Relaxed structures from a DFT study of Ag on Si's site next to interstitial H in Si (Fd-3m)

They can include metastable forms and reference structures, such as a clean host or a free molecule. Learned potentials proposed many of the starting structures, and made any amorphous part.

A periodic cell (AgHSi215, net moment 2 μB), relaxed in HSE06:
217
Lattice="16.3327 0 0 0 0 16.3327 0 -16.3327 0" pbc="T T T"
Si 11.557 -15.653 0.692
Si 0.683 -15.65 0.685
Si 6.151 -15.646 0.708
Si 3.405 -12.928 0.687
Si 8.85 -12.927 0.683
Si 14.293 -12.93 0.681
Si 0.686 -10.182 0.708
Si 6.125 -10.207 0.682
Si 11.571 -10.209 0.681
Si 3.406 -7.483 0.683
Si 8.847 -7.486 0.681
Si 14.29 -7.487 0.68
Si 0.68 -4.775 0.692
Si 6.124 -4.762 0.681
Si 11.569 -4.764 0.678
Si 3.403 -2.04 0.681
Si 8.846 -2.043 0.68
Si 14.291 -2.042 0.681
Si 4.768 -14.289 2.048
Si 10.204 -14.289 2.048
Si 15.651 -14.291 2.043
Si 2.044 -11.565 2.048
Si 7.486 -11.568 2.043
Si 12.93 -11.57 2.042
Si 4.765 -8.847 2.043
Si 10.207 -8.849 2.041
Si 2.043 -6.129 2.048
Si 7.484 -6.125 2.041
Si 12.927 -6.127 2.038
Si 4.762 -3.403 2.042
Si 10.206 -3.406 2.038
Si 15.651 -3.405 2.042
Si 2.042 -0.681 2.043
Si 12.927 -0.682 2.042
Si 15.649 -8.835 2.054
Si 7.497 -0.683 2.054
Si 3.404 -15.652 3.403
Si 8.848 -15.651 3.404
Si 14.289 -15.653 3.401
Si 0.68 -12.929 3.403
Si 6.126 -12.927 3.407
Si 11.569 -12.929 3.403
Si 3.406 -10.207 3.407
Si 8.847 -10.208 3.404
Si 14.29 -10.209 3.403
Si 0.681 -7.485 3.404
Si 6.124 -7.486 3.404
Si 11.568 -7.488 3.401
Si 3.404 -4.764 3.403
Si 8.845 -4.765 3.401
Si 14.288 -4.768 3.398
Si 0.68 -2.044 3.401
Si 6.123 -2.043 3.403
Si 11.564 -2.045 3.398
Si 2.041 -14.291 4.762
Si 7.491 -14.289 4.761
Si 12.928 -14.292 4.762
Si 4.764 -11.568 4.768
Si 10.208 -11.57 4.765
Si 15.652 -11.569 4.764
Si 12.927 -8.852 4.762
Si 2.043 -8.841 4.761
Si 7.484 -8.849 4.764
Si 4.763 -6.125 4.765
Si 10.204 -6.128 4.761
Si 15.647 -6.136 4.753
Si 2.041 -3.405 4.762
Si 7.481 -3.406 4.762
Si 12.923 -3.41 4.755
Si 4.764 -0.681 4.764
Si 10.196 -0.686 4.753
Si 15.648 -0.685 4.759
Si 0.678 -15.655 6.117
Si 6.135 -15.653 6.114
Si 11.545 -15.652 6.101
Si 3.401 -12.932 6.126
Si 8.847 -12.929 6.126
Si 14.291 -12.932 6.125
Si 0.68 -10.197 6.114
Si 6.124 -10.209 6.128
Si 11.569 -10.211 6.126
Si 3.404 -7.486 6.126
Si 8.845 -7.488 6.125
Si 14.288 -7.492 6.121
Si 0.68 -4.788 6.101
Si 6.121 -4.764 6.126
Si 11.565 -4.768 6.122
Si 14.283 -2.05 6.112
Si 3.401 -2.041 6.125
Si 8.841 -2.045 6.121
Si 15.642 -3.445 7.444
Si 12.887 -0.691 7.444
Si 4.778 -14.294 7.471
Si 10.205 -14.292 7.485
Si 15.651 -14.3 7.481
Si 2.039 -11.555 7.471
Si 7.485 -11.57 7.487
Si 12.931 -11.572 7.488
Si 10.206 -8.852 7.484
Si 4.762 -8.848 7.487
Si 15.651 -8.848 7.484
Si 2.041 -6.128 7.485
Si 7.481 -6.127 7.484
Si 12.923 -6.134 7.48
Si 4.761 -3.402 7.488
Si 10.198 -3.41 7.48
Si 2.032 -0.682 7.481
Si 7.485 -0.682 7.484
Si 3.421 -15.661 8.828
Si 8.844 -15.653 8.845
Si 14.23 -15.658 8.787
Si 0.671 -12.912 8.828
Si 6.124 -12.93 8.85
Si 11.568 -12.932 8.848
Si 3.403 -10.209 8.85
Si 8.846 -10.209 8.847
Si 14.291 -10.209 8.848
Si 0.68 -7.489 8.845
Si 6.123 -7.487 8.847
Si 11.564 -7.492 8.845
Si 3.401 -4.765 8.848
Si 8.841 -4.768 8.845
Si 14.283 -4.777 8.84
Si 0.674 -2.103 8.787
Si 6.124 -2.042 8.848
Si 11.555 -2.05 8.84
Si 15.471 -0.862 10.027
Si 2.185 -14.148 10.096
Si 7.487 -14.291 10.208
Si 12.925 -14.3 10.208
Si 10.207 -11.569 10.209
Si 15.655 -11.565 10.212
Si 4.804 -11.529 10.212
Si 2.042 -8.846 10.208
Si 7.497 -8.835 10.206
Si 12.927 -8.848 10.207
Si 4.764 -6.126 10.209
Si 10.196 -6.136 10.204
Si 15.648 -6.13 10.205
Si 2.032 -3.408 10.208
Si 7.485 -3.405 10.207
Si 12.888 -3.445 10.199
Si 4.768 -0.678 10.212
Si 10.202 -0.685 10.205
H 16.324 -0.008 10.879
Si 11.56 -15.655 11.567
Si 6.128 -15.65 11.572
Si 3.453 -12.88 11.572
Si 8.846 -12.929 11.57
Si 14.271 -12.912 11.561
Si 0.683 -10.205 11.572
Si 6.151 -10.182 11.576
Si 11.557 -10.198 11.569
Si 3.404 -7.486 11.57
Si 8.848 -7.485 11.571
Si 14.289 -7.489 11.569
Si 0.678 -4.772 11.567
Si 6.135 -4.775 11.569
Si 11.545 -4.788 11.57
Si 3.421 -2.062 11.561
Si 14.23 -2.103 11.564
Si 8.844 -2.044 11.569
Ag 1.092 -15.24 11.982
Si 4.772 -14.288 12.935
Si 10.205 -14.291 12.931
Si 2.045 -11.561 12.935
Si 7.491 -11.565 12.934
Si 12.915 -11.555 12.928
Si 4.768 -8.841 12.934
Si 10.204 -8.841 12.933
Si 15.651 -8.846 12.932
Si 2.041 -6.127 12.931
Si 7.491 -6.129 12.933
Si 12.928 -6.127 12.93
Si 4.777 -3.418 12.928
Si 10.205 -3.405 12.93
Si 15.651 -3.408 12.922
Si 7.486 -0.681 12.932
Si 12.925 -0.682 12.922
Si 15.54 -14.148 13.074
Si 2.185 -0.793 13.074
Si 3.453 -15.651 14.343
Si 8.846 -15.652 14.293
Si 14.271 -15.661 14.31
Si 0.682 -12.88 14.343
Si 6.13 -12.927 14.295
Si 11.569 -12.932 14.29
Si 3.405 -10.202 14.295
Si 8.85 -10.207 14.295
Si 14.293 -10.209 14.293
Si 0.68 -7.486 14.293
Si 6.126 -7.483 14.295
Si 11.569 -7.486 14.293
Si 3.401 -4.763 14.29
Si 8.847 -4.764 14.293
Si 14.291 -4.765 14.29
Si 0.671 -2.062 14.31
Si 6.124 -2.04 14.293
Si 11.568 -2.041 14.29
Si 2.045 -14.288 15.662
Si 7.491 -14.289 15.657
Si 12.914 -14.294 15.667
Si 4.765 -11.568 15.654
Si 10.211 -11.568 15.654
Si 15.655 -11.529 15.693
Si 2.044 -8.841 15.657
Si 7.486 -8.847 15.654
Si 12.93 -8.848 15.652
Si 4.764 -6.122 15.654
Si 10.208 -6.125 15.652
Si 15.652 -6.126 15.654
Si 2.039 -3.418 15.667
Si 7.485 -3.403 15.652
Si 12.931 -3.402 15.65
Si 4.804 -0.677 15.693
Si 10.207 -0.681 15.654
Si 15.655 -0.678 15.657

A periodic cell (AgHSi215, charge +1, net moment 1 μB), relaxed in HSE06:
217
Lattice="16.3327 0 0 0 0 16.3327 0 -16.3327 0" pbc="T T T"
Si 0.68 -15.654 0.676
Si 11.579 -15.658 0.671
Si 6.133 -15.65 0.688
Si 3.403 -12.928 0.678
Si 8.852 -12.933 0.683
Si 14.294 -12.94 0.671
Si 0.681 -10.208 0.68
Si 6.125 -10.208 0.682
Si 11.568 -10.218 0.688
Si 3.398 -7.483 0.688
Si 8.843 -7.489 0.686
Si 14.288 -7.484 0.684
Si 0.675 -4.757 0.675
Si 6.113 -4.766 0.694
Si 11.57 -4.765 0.683
Si 3.394 -2.04 0.677
Si 8.849 -2.046 0.69
Si 14.291 -2.043 0.678
Si 4.765 -14.288 2.039
Si 10.219 -14.296 2.035
Si 15.654 -14.293 2.039
Si 2.043 -11.566 2.039
Si 7.488 -11.569 2.04
Si 12.934 -11.579 2.039
Si 4.763 -8.844 2.042
Si 10.208 -8.849 2.044
Si 15.653 -8.837 2.042
Si 2.035 -6.114 2.042
Si 7.483 -6.125 2.046
Si 12.932 -6.12 2.048
Si 4.75 -3.4 2.047
Si 10.215 -3.402 2.049
Si 15.652 -3.399 2.043
Si 2.039 -0.679 2.041
Si 7.491 -0.68 2.046
Si 12.934 -0.681 2.042
Si 8.857 -15.651 3.399
Si 14.293 -15.652 3.404
Si 3.402 -15.648 3.398
Si 0.682 -12.927 3.397
Si 6.126 -12.926 3.399
Si 11.574 -12.938 3.404
Si 3.402 -10.202 3.401
Si 8.847 -10.208 3.403
Si 14.29 -10.201 3.39
Si 0.678 -7.468 3.411
Si 6.122 -7.484 3.405
Si 11.567 -7.483 3.402
Si 3.389 -4.757 3.413
Si 8.848 -4.763 3.403
Si 14.292 -4.755 3.411
Si 0.677 -2.036 3.406
Si 6.123 -2.042 3.398
Si 11.577 -2.04 3.41
Si 15.657 -11.553 4.746
Si 2.046 -14.284 4.759
Si 7.495 -14.287 4.752
Si 12.935 -14.298 4.772
Si 4.766 -11.562 4.759
Si 10.213 -11.571 4.758
Si 2.041 -8.836 4.759
Si 7.486 -8.845 4.763
Si 12.93 -8.845 4.757
Si 4.757 -6.119 4.763
Si 10.208 -6.123 4.764
Si 15.648 -6.103 4.785
Si 2.029 -3.389 4.782
Si 7.483 -3.402 4.759
Si 12.936 -3.396 4.78
Si 4.771 -0.67 4.756
Si 10.21 -0.683 4.765
Si 15.654 -0.675 4.77
Si 11.565 -15.655 6.135
Si 0.683 -15.64 6.12
Si 6.138 -15.648 6.112
Si 3.408 -12.923 6.119
Si 8.849 -12.927 6.118
Si 14.291 -12.903 6.103
Si 0.682 -10.198 6.115
Si 6.124 -10.203 6.123
Si 11.569 -10.206 6.117
Si 3.398 -7.477 6.124
Si 8.846 -7.483 6.123
Si 14.288 -7.485 6.124
Si 6.123 -4.762 6.119
Si 11.569 -4.763 6.128
Si 3.418 -2.037 6.119
Si 8.844 -2.044 6.12
Si 14.296 -2.025 6.145
Si 0.673 -4.733 6.168
Si 4.792 -14.274 7.468
Si 10.204 -14.289 7.486
Si 15.669 -14.248 7.462
Si 2.051 -11.552 7.473
Si 7.493 -11.562 7.479
Si 12.931 -11.561 7.481
Si 4.761 -8.838 7.482
Si 10.208 -8.848 7.479
Si 15.652 -8.845 7.481
Si 2.038 -6.118 7.497
Si 7.479 -6.125 7.48
Si 12.926 -6.128 7.486
Si 4.77 -3.397 7.487
Si 10.198 -3.409 7.483
Si 7.488 -0.679 7.479
Si 12.926 -0.687 7.515
Si 2.078 -0.637 7.48
Si 15.631 -3.351 7.563
Si 8.842 -15.651 8.843
Si 3.453 -15.63 8.838
Si 14.23 -15.521 8.773
Si 0.692 -12.901 8.838
Si 6.139 -12.92 8.843
Si 11.547 -12.903 8.836
Si 3.407 -10.198 8.843
Si 8.842 -10.2 8.842
Si 14.291 -10.203 8.843
Si 0.679 -7.49 8.847
Si 6.124 -7.487 8.844
Si 11.563 -7.495 8.847
Si 3.427 -4.776 8.843
Si 8.836 -4.772 8.846
Si 0.823 -2.049 8.843
Si 6.135 -2.041 8.845
Si 14.268 -4.775 8.877
Si 11.549 -2.062 8.867
Si 7.49 -14.287 10.207
Si 12.901 -14.253 10.212
Si 2.126 -14.215 10.17
Si 10.195 -11.554 10.21
Si 15.657 -11.557 10.203
Si 4.785 -11.548 10.197
Si 7.465 -8.863 10.205
Si 12.927 -8.851 10.208
Si 2.043 -8.845 10.208
Si 10.135 -6.198 10.199
Si 4.774 -6.133 10.217
Si 15.645 -6.14 10.21
Si 12.745 -3.579 10.231
Si 2.087 -3.419 10.239
Si 7.484 -3.409 10.209
H 14.426 -1.805 10.228
Si 4.785 -0.676 10.207
Si 10.189 -0.688 10.207
Ag 15.69 -0.576 10.32
Si 11.549 -15.647 11.549
Si 6.137 -15.649 11.573
Si 0.878 -15.545 11.58
Si 3.45 -12.888 11.575
Si 8.846 -12.927 11.568
Si 14.295 -12.919 11.559
Si 0.682 -10.203 11.57
Si 6.124 -10.209 11.575
Si 11.569 -10.211 11.57
Si 3.404 -7.489 11.571
Si 8.808 -7.531 11.58
Si 14.285 -7.496 11.575
Si 11.441 -4.891 11.608
Si 0.687 -4.785 11.556
Si 6.132 -4.771 11.575
Si 3.445 -2.044 11.58
Si 8.837 -2.049 11.575
Si 14.04 -2.294 11.662
Si 4.777 -14.287 12.93
Si 10.205 -14.288 12.93
Si 15.657 -14.309 12.887
Si 2.046 -11.564 12.925
Si 7.487 -11.57 12.932
Si 12.934 -11.568 12.932
Si 10.205 -8.858 12.936
Si 4.761 -8.849 12.934
Si 15.652 -8.849 12.935
Si 12.915 -6.152 12.941
Si 2.046 -6.129 12.935
Si 7.481 -6.137 12.939
Si 4.784 -3.411 12.945
Si 10.178 -3.421 12.943
Si 15.665 -3.434 12.921
Si 2.085 -0.687 12.937
Si 7.487 -0.682 12.937
Si 12.891 -0.671 12.923
Si 8.849 -15.653 14.293
Si 14.306 -15.671 14.262
Si 3.43 -15.644 14.306
Si 0.692 -12.938 14.276
Si 6.132 -12.928 14.297
Si 11.573 -12.934 14.287
Si 3.401 -10.205 14.297
Si 8.847 -10.215 14.297
Si 14.292 -10.21 14.295
Si 0.679 -7.486 14.294
Si 6.117 -7.489 14.3
Si 11.563 -7.505 14.309
Si 3.403 -4.763 14.293
Si 8.829 -4.775 14.312
Si 14.281 -4.777 14.291
Si 11.552 -2.056 14.293
Si 0.673 -2.03 14.268
Si 6.134 -2.043 14.304
Si 2.043 -14.295 15.648
Si 12.941 -14.303 15.632
Si 15.653 -11.577 15.646
Si 2.033 -3.397 15.638
Si 15.652 -0.684 15.646
Si 7.491 -14.292 15.656
Si 4.765 -11.569 15.652
Si 10.211 -11.576 15.654
Si 12.93 -8.858 15.666
Si 2.04 -8.844 15.656
Si 7.485 -8.849 15.654
Si 4.758 -6.125 15.659
Si 10.207 -6.13 15.661
Si 15.649 -6.128 15.654
Si 7.48 -3.408 15.672
Si 12.93 -3.404 15.65
Si 4.776 -0.684 15.665
Si 10.203 -0.684 15.656

A periodic cell (AgHSi215, charge -2), relaxed in HSE06:
217
Lattice="16.3327 0 0 0 0 16.3327 0 -16.3327 0" pbc="T T T"
Si 0.678 -15.654 0.673
Si 6.127 -15.654 0.683
Si 11.569 -15.651 0.679
Si 3.4 -12.938 0.676
Si 8.847 -12.93 0.677
Si 14.29 -12.93 0.679
Si 0.68 -10.196 0.693
Si 6.124 -10.21 0.679
Si 11.569 -10.209 0.677
Si 3.401 -7.481 0.683
Si 8.849 -7.485 0.679
Si 14.292 -7.489 0.683
Si 0.68 -4.759 0.675
Si 6.12 -4.762 0.683
Si 11.576 -4.761 0.676
Si 3.398 -2.041 0.675
Si 8.834 -2.042 0.694
Si 14.293 -2.039 0.673
Si 4.761 -14.294 2.042
Si 10.206 -14.291 2.039
Si 15.652 -14.294 2.04
Si 2.042 -11.575 2.039
Si 7.485 -11.571 2.041
Si 12.929 -11.568 2.039
Si 4.763 -8.848 2.041
Si 10.209 -8.847 2.041
Si 15.652 -8.835 2.042
Si 2.039 -6.118 2.043
Si 7.486 -6.124 2.041
Si 12.932 -6.123 2.042
Si 4.756 -3.401 2.043
Si 10.213 -3.403 2.039
Si 15.651 -3.399 2.04
Si 2.038 -0.68 2.04
Si 7.473 -0.681 2.043
Si 12.932 -0.681 2.04
Si 3.399 -15.653 3.406
Si 8.83 -15.651 3.388
Si 14.29 -15.652 3.407
Si 0.679 -12.932 3.403
Si 6.122 -12.932 3.403
Si 11.568 -12.93 3.4
Si 3.402 -10.214 3.4
Si 8.848 -10.209 3.403
Si 14.29 -10.191 3.388
Si 0.681 -7.484 3.402
Si 6.125 -7.486 3.402
Si 11.571 -7.483 3.403
Si 3.397 -4.759 3.41
Si 8.852 -4.764 3.4
Si 14.292 -4.76 3.406
Si 0.677 -2.039 3.408
Si 6.122 -2.042 3.403
Si 11.57 -2.041 3.403
Si 15.649 -11.544 4.737
Si 10.183 -0.677 4.737
Si 2.033 -14.3 4.774
Si 7.482 -14.292 4.765
Si 12.926 -14.287 4.764
Si 4.76 -11.574 4.766
Si 10.209 -11.57 4.765
Si 2.042 -8.852 4.759
Si 7.486 -8.847 4.764
Si 12.93 -8.843 4.765
Si 4.763 -6.124 4.763
Si 10.212 -6.121 4.766
Si 15.654 -6.129 4.762
Si 2.036 -3.398 4.776
Si 7.491 -3.403 4.759
Si 12.938 -3.395 4.774
Si 4.768 -0.683 4.762
Si 15.651 -0.68 4.775
Si 6.12 -15.651 6.13
Si 11.535 -15.659 6.09
Si 0.663 -15.643 6.148
Si 3.396 -12.933 6.131
Si 8.846 -12.932 6.126
Si 14.298 -12.896 6.09
Si 0.68 -10.21 6.123
Si 6.123 -10.212 6.124
Si 11.57 -10.207 6.126
Si 3.403 -7.493 6.118
Si 8.85 -7.485 6.124
Si 14.289 -7.482 6.131
Si 0.669 -4.769 6.128
Si 6.132 -4.764 6.118
Si 11.571 -4.758 6.131
Si 3.407 -2.03 6.128
Si 8.849 -2.042 6.123
Si 14.282 -2.024 6.147
Si 4.755 -14.294 7.498
Si 10.21 -14.29 7.483
Si 15.61 -14.257 7.46
Si 2.03 -11.578 7.496
Si 7.485 -11.571 7.486
Si 12.929 -11.572 7.483
Si 4.764 -8.852 7.485
Si 10.21 -8.847 7.486
Si 15.652 -8.849 7.486
Si 2.046 -6.136 7.481
Si 7.49 -6.125 7.485
Si 12.933 -6.116 7.498
Si 4.775 -3.408 7.481
Si 10.216 -3.391 7.496
Si 15.637 -3.42 7.494
Si 2.058 -0.666 7.495
Si 7.488 -0.68 7.486
Si 12.895 -0.639 7.46
Si 8.852 -15.654 8.848
Si 14.238 -15.6 8.755
Si 3.403 -10.212 8.846
Si 8.85 -10.212 8.846
Si 14.292 -10.213 8.848
Si 0.681 -7.488 8.849
Si 6.156 -7.517 8.843
Si 3.489 -4.85 8.832
Si 8.851 -4.764 8.846
Si 0.831 -2.193 8.76
Si 6.127 -2.042 8.849
Si 3.391 -15.634 8.881
Si 0.675 -12.951 8.852
Si 6.125 -12.928 8.85
Si 11.56 -12.922 8.856
Si 11.567 -7.486 8.85
Si 14.272 -4.753 8.881
Si 11.59 -2.036 8.852
Si 7.487 -14.294 10.208
Si 12.931 -14.292 10.171
Si 4.781 -11.551 10.213
Si 10.203 -11.564 10.204
Si 15.651 -11.58 10.209
Si 2.042 -8.852 10.21
Si 7.501 -8.863 10.211
Si 12.932 -8.849 10.208
Si 4.816 -6.178 10.215
Si 10.189 -6.143 10.213
Si 15.655 -6.123 10.211
Si 2.149 -3.511 10.164
Si 7.49 -3.403 10.21
H 0.449 -1.818 10.248
Si 4.762 -0.684 10.211
Si 10.218 -0.68 10.209
Ag 15.566 -0.595 10.164
Si 2.042 -14.27 10.261
Si 12.909 -3.404 10.261
Si 6.123 -15.653 11.571
Si 11.594 -15.659 11.564
Si 0.689 -15.61 11.589
Si 14.297 -12.955 11.564
Si 3.423 -12.904 11.561
Si 8.851 -12.933 11.57
Si 0.679 -10.214 11.57
Si 6.136 -10.201 11.571
Si 11.572 -10.213 11.57
Si 3.404 -7.492 11.572
Si 8.84 -7.497 11.571
Si 14.291 -7.485 11.571
Si 6.13 -4.766 11.572
Si 11.543 -4.785 11.561
Si 0.682 -4.747 11.559
Si 3.386 -2.043 11.559
Si 8.853 -2.04 11.57
Si 14.249 -2.05 11.589
Si 4.757 -14.291 12.93
Si 10.22 -14.302 12.92
Si 15.688 -14.278 12.942
Si 2.043 -11.572 12.936
Si 7.488 -11.573 12.93
Si 12.941 -11.581 12.92
Si 4.765 -8.85 12.935
Si 10.212 -8.849 12.93
Si 15.653 -8.849 12.931
Si 2.035 -6.118 12.922
Si 7.489 -6.126 12.935
Si 12.929 -6.119 12.93
Si 4.757 -3.397 12.922
Si 10.21 -3.404 12.936
Si 15.612 -3.395 12.916
Si 7.487 -0.681 12.931
Si 12.916 -0.716 12.943
Si 2.034 -0.641 12.916
Si 3.414 -15.672 14.295
Si 8.851 -15.653 14.291
Si 14.294 -15.655 14.266
Si 0.668 -12.91 14.313
Si 6.124 -12.935 14.289
Si 11.574 -12.935 14.287
Si 3.401 -10.209 14.294
Si 8.849 -10.211 14.29
Si 14.291 -10.212 14.291
Si 0.681 -7.485 14.291
Si 6.123 -7.484 14.294
Si 11.573 -7.485 14.289
Si 3.398 -4.759 14.287
Si 8.848 -4.763 14.294
Si 14.31 -4.775 14.295
Si 0.673 -2.034 14.256
Si 6.123 -2.043 14.291
Si 11.549 -2.03 14.313
Si 2.042 -14.296 15.642
Si 12.939 -14.301 15.643
Si 10.211 -11.573 15.648
Si 2.028 -3.389 15.636
Si 12.935 -3.404 15.642
Si 15.652 -0.68 15.636
Si 7.486 -14.293 15.65
Si 4.763 -11.574 15.652
Si 15.656 -11.551 15.672
Si 2.042 -8.845 15.654
Si 7.487 -8.848 15.651
Si 12.931 -8.848 15.65
Si 4.759 -6.121 15.651
Si 10.212 -6.125 15.652
Si 15.649 -6.135 15.661
Si 7.483 -3.404 15.654
Si 4.773 -0.678 15.661
Si 10.19 -0.685 15.672

A periodic cell (AgHSi215, charge -1, net moment 1 μB), relaxed in HSE06:
217
Lattice="16.3327 0 0 0 0 16.3327 0 -16.3327 0" pbc="T T T"
Ag 0.807 -15.533 0.622
Si 3.421 -12.911 0.639
Si 14.166 -2.167 0.64
H 15.897 -0.439 0.637
Si 11.568 -15.66 0.683
Si 6.117 -15.647 0.681
Si 14.34 -12.959 0.711
Si 8.847 -12.932 0.681
Si 0.686 -10.215 0.681
Si 6.138 -10.194 0.677
Si 11.574 -10.212 0.685
Si 3.401 -7.485 0.681
Si 8.833 -7.5 0.684
Si 14.29 -7.492 0.682
Si 0.673 -4.765 0.683
Si 6.12 -4.758 0.686
Si 11.511 -4.822 0.688
Si 3.373 -1.993 0.714
Si 8.84 -2.042 0.682
Si 4.747 -14.285 2.032
Si 10.209 -14.293 2.042
Si 2.049 -11.584 2.032
Si 7.485 -11.569 2.041
Si 12.946 -11.579 2.034
Si 10.208 -8.852 2.041
Si 15.656 -8.853 2.041
Si 4.764 -8.847 2.041
Si 2.04 -6.124 2.042
Si 7.482 -6.125 2.041
Si 12.924 -6.135 2.044
Si 4.754 -3.387 2.035
Si 10.198 -3.409 2.044
Si 15.638 -3.399 2.029
Si 7.48 -0.677 2.041
Si 12.934 -0.696 2.028
Si 15.668 -14.28 2.143
Si 2.051 -0.666 2.147
Si 8.845 -15.653 3.403
Si 14.286 -15.657 3.414
Si 3.427 -15.649 3.439
Si 0.686 -12.907 3.437
Si 6.118 -12.934 3.395
Si 11.58 -12.936 3.399
Si 3.399 -10.214 3.395
Si 8.848 -10.212 3.402
Si 14.297 -10.214 3.405
Si 0.68 -7.488 3.403
Si 6.121 -7.484 3.402
Si 11.567 -7.493 3.407
Si 3.397 -4.754 3.4
Si 8.84 -4.766 3.407
Si 14.289 -4.765 3.399
Si 0.677 -2.05 3.417
Si 6.119 -2.036 3.406
Si 11.568 -2.044 3.399
Si 2.051 -14.283 4.779
Si 7.484 -14.289 4.762
Si 12.92 -14.308 4.771
Si 4.764 -11.569 4.762
Si 10.214 -11.573 4.758
Si 15.663 -11.55 4.788
Si 12.931 -8.854 4.764
Si 2.044 -8.848 4.762
Si 7.487 -8.846 4.76
Si 4.76 -6.119 4.758
Si 10.207 -6.126 4.764
Si 15.649 -6.127 4.763
Si 2.025 -3.415 4.773
Si 7.479 -3.401 4.764
Si 12.929 -3.404 4.763
Si 4.784 -0.67 4.789
Si 10.206 -0.684 4.763
Si 15.647 -0.687 4.772
Si 0.681 -15.652 6.125
Si 11.561 -15.656 6.132
Si 6.142 -15.65 6.144
Si 3.408 -12.925 6.136
Si 8.851 -12.931 6.12
Si 14.293 -12.937 6.118
Si 0.684 -10.191 6.143
Si 6.126 -10.207 6.121
Si 11.571 -10.214 6.124
Si 3.402 -7.482 6.12
Si 8.846 -7.487 6.125
Si 14.289 -7.488 6.125
Si 0.677 -4.773 6.134
Si 6.119 -4.762 6.124
Si 11.568 -4.765 6.125
Si 3.396 -2.04 6.119
Si 8.845 -2.043 6.125
Si 14.288 -2.044 6.132
Si 4.771 -14.287 7.494
Si 10.209 -14.292 7.485
Si 15.653 -14.292 7.487
Si 2.046 -11.562 7.494
Si 7.491 -11.567 7.48
Si 12.933 -11.576 7.481
Si 4.766 -8.842 7.48
Si 10.209 -8.849 7.484
Si 15.652 -8.838 7.495
Si 2.041 -6.124 7.486
Si 7.483 -6.124 7.484
Si 12.929 -6.126 7.486
Si 4.757 -3.4 7.482
Si 10.207 -3.403 7.486
Si 15.65 -3.406 7.491
Si 2.041 -0.679 7.487
Si 7.495 -0.681 7.496
Si 12.926 -0.683 7.491
Si 3.404 -15.651 8.848
Si 8.86 -15.652 8.843
Si 14.291 -15.653 8.848
Si 0.682 -12.929 8.848
Si 6.135 -12.925 8.847
Si 11.572 -12.933 8.846
Si 3.408 -10.197 8.847
Si 8.849 -10.209 8.847
Si 14.292 -10.214 8.843
Si 0.68 -7.474 8.843
Si 6.124 -7.483 8.847
Si 11.569 -7.489 8.846
Si 3.4 -4.76 8.847
Si 8.844 -4.764 8.846
Si 0.68 -2.042 8.849
Si 6.119 -2.041 8.844
Si 14.289 -4.766 8.851
Si 11.567 -2.044 8.851
Si 2.045 -14.288 10.21
Si 7.51 -14.288 10.194
Si 12.932 -14.292 10.211
Si 4.771 -11.562 10.202
Si 10.213 -11.571 10.207
Si 15.654 -11.568 10.209
Si 12.931 -8.854 10.204
Si 2.045 -8.823 10.193
Si 7.487 -8.846 10.207
Si 4.762 -6.119 10.208
Si 10.206 -6.126 10.206
Si 15.65 -6.129 10.209
Si 2.04 -3.401 10.211
Si 7.478 -3.402 10.205
Si 12.929 -3.404 10.212
Si 4.765 -0.679 10.209
Si 10.203 -0.683 10.209
Si 15.653 -0.68 10.211
Si 6.154 -15.647 11.539
Si 0.685 -10.178 11.538
Si 0.682 -15.651 11.572
Si 11.561 -15.655 11.564
Si 3.412 -12.921 11.561
Si 8.856 -12.929 11.572
Si 14.298 -12.936 11.575
Si 6.128 -10.205 11.571
Si 11.574 -10.214 11.57
Si 3.403 -7.476 11.572
Si 8.847 -7.486 11.569
Si 14.29 -7.496 11.567
Si 0.678 -4.771 11.565
Si 6.119 -4.758 11.571
Si 11.566 -4.767 11.569
Si 3.396 -2.034 11.576
Si 8.836 -2.042 11.567
Si 14.291 -2.041 11.572
Si 4.805 -14.289 12.886
Si 10.215 -14.291 12.938
Si 15.671 -14.283 12.942
Si 7.492 -11.568 12.93
Si 12.937 -11.573 12.935
Si 2.044 -11.526 12.884
Si 10.21 -8.851 12.927
Si 15.654 -8.851 12.93
Si 4.765 -8.84 12.93
Si 2.041 -6.117 12.938
Si 7.482 -6.122 12.927
Si 12.927 -6.137 12.922
Si 4.76 -3.395 12.935
Si 10.196 -3.406 12.922
Si 15.654 -3.414 12.924
Si 2.049 -0.661 12.943
Si 7.481 -0.678 12.931
Si 12.919 -0.679 12.924
Si 3.444 -15.608 14.246
Si 0.723 -12.885 14.243
Si 8.845 -15.652 14.292
Si 14.268 -15.639 14.28
Si 6.128 -12.925 14.285
Si 11.582 -12.933 14.304
Si 3.408 -10.205 14.285
Si 8.852 -10.208 14.292
Si 14.303 -10.22 14.301
Si 0.681 -7.488 14.292
Si 6.124 -7.481 14.292
Si 11.568 -7.494 14.291
Si 3.399 -4.75 14.304
Si 8.838 -4.764 14.291
Si 14.283 -4.779 14.284
Si 0.693 -2.064 14.281
Si 6.111 -2.028 14.302
Si 11.553 -2.05 14.284
Si 2.129 -14.198 15.529
Si 15.465 -0.866 15.539
Si 7.487 -8.845 15.649
Si 10.174 -6.158 15.646
Si 12.833 -3.499 15.632
Si 7.483 -14.289 15.651
Si 12.942 -14.288 15.679
Si 10.212 -11.57 15.655
Si 15.673 -11.59 15.651
Si 4.787 -11.546 15.655
Si 12.933 -8.855 15.651
Si 2.044 -8.85 15.651
Si 4.763 -6.12 15.656
Si 15.649 -6.129 15.652
Si 2.044 -3.39 15.68
Si 7.477 -3.399 15.651
Si 4.741 -0.659 15.652
Si 10.203 -0.684 15.652
